Relaxed structures from a DFT study of a free-standing 0.96 nm diameter [0001] nanowire of MoP (P-6m2); 16 atoms per repeat

They can include metastable forms, forms that only their symmetry keeps from distorting, and reference structures, such as a clean host or a free molecule. Many lattices were held, and may come from another functional.

A wire (8 Mo and 8 P atoms), relaxed in PBEsol:
16
Lattice="3.1801 0 0 0 20.3 0 0 -10.15 17.5803" pbc="T F F"
Mo 0 5.862 5.77
Mo 0 2.552 6
P 1.59 0.614 6.214
P 1.59 4.29 6.481
P 1.59 7.483 6.486
Mo 0 1.397 8
Mo 0 4.339 8.365
Mo 0 7.489 8.368
P 1.59 9.202 9.217
P 1.59 2.682 9.265
P 1.59 5.921 9.279
Mo 0 8.807 10.945
Mo 0 2.853 10.981
Mo 0 5.916 11.092
P 1.59 4.283 12.028
P 1.59 7.509 12.151

A wire (8 Mo and 8 P atoms), relaxed in r2SCAN:
16
Lattice="3.1801 0 0 0 20.3 0 0 -10.15 17.5803" pbc="T F F"
Mo 0 5.863 5.723
Mo 0 2.536 5.988
P 1.59 0.582 6.196
P 1.59 4.293 6.458
P 1.59 7.496 6.455
Mo 0 1.378 7.992
Mo 0 4.333 8.362
Mo 0 7.508 8.36
P 1.59 9.235 9.231
P 1.59 2.664 9.279
P 1.59 5.927 9.282
Mo 0 2.813 11.006
Mo 0 8.853 10.971
Mo 0 5.919 11.112
P 1.59 4.263 12.055
P 1.59 7.537 12.172

A wire (8 Mo and 8 P atoms, net moment 1.1 μB), relaxed in r2SCAN:
16
Lattice="3.1801 0 0 0 20.3 0 0 -10.15 17.5803" pbc="T F F"
Mo 0 5.901 5.83
Mo 0 2.474 5.954
P 1.59 0.525 6.15
P 1.59 4.239 6.442
P 1.59 7.625 6.437
Mo 0 1.326 7.944
Mo 0 4.299 8.36
Mo 0 7.518 8.372
P 1.59 9.25 9.203
P 1.59 2.606 9.256
P 1.59 5.908 9.264
Mo 0 2.944 10.99
Mo 0 8.837 10.965
Mo 0 5.917 11.098
P 1.59 4.315 12.192
P 1.59 7.517 12.186
